Ba2PtI (P21/m)

This crystal was modelled from Sr2PtI (P21/m; itself a constructed crystal) by replacing Sr by Ba.

Method
PBEsol: plane-wave DFT (our DFT code), gave the structure
HSE06: hybrid DFT (our DFT code), relaxed for itself
PET-MAD-S 1.6: machine-learned potential, relaxed for itself

Computing times, on virtual CPUs of a shared AMD EPYC server
Method | k-points | One run
PBEsol (our DFT code) | 6×8×4 | 70 s on 1 CPU
OFR2 (VASP) | 6×8×4 | not given
HSE06 (our DFT code) | 5×7×3 | 49 s on 6 CPUs
PET-MAD-S 1.6 | n/a | under 1 s on 1 CPU
One run is the wall time to compute the 8-atom cell from scratch, at fixed geometry with those k-points, plus any analysis of its bands, orbitals and charges, which differs between methods.

The formation energy's elemental references include the I2 molecule. HSE06 tends to make a metal's bands too wide and its moments too large, so a GGA is often nearer to measurement. The density of states is a broadened average over interpolated bands, and can be 20% or more from the value at the Fermi level itself.

Structure
Monoclinic, P21/m (No. 11), with a = 6.431 Å, b = 4.703 Å, c = 9.380 Å, β = 100.1°
Ba 2e (0.189, 3/4, 0.139), 2e (0.689, 1/4, 0.264)
I 2e (0.235, 1/4, 0.436)
Pt 2e (0.669, 3/4, 0.043)

Stability
At 0 K, PBEsol finds no imaginary vibration at the zone centre.

Properties
Property | PBEsol | HSE06 | PET-MAD-S 1.6
Formation energy (eV/atom) | −1.182 | −1.257 | −1.391
Volume per atom (Å³) | 34.92 | 37.39 | 36.68
Bulk modulus (GPa) | 30 | n/a | 27
Density of states within 0.4 eV of E_F (states/eV per atom) | 0.51 | 0.44 | n/a
Shear modulus (GPa) | 13 | n/a | 12
Debye temperature from elasticity (K) | 137 | n/a | 133

It has no band gap in PBEsol, and the states at the Fermi level are mainly Ba s and Ba d. It has none in HSE06 either. r2SCAN in our DFT code has no result, as it relaxes the crystal to another structure.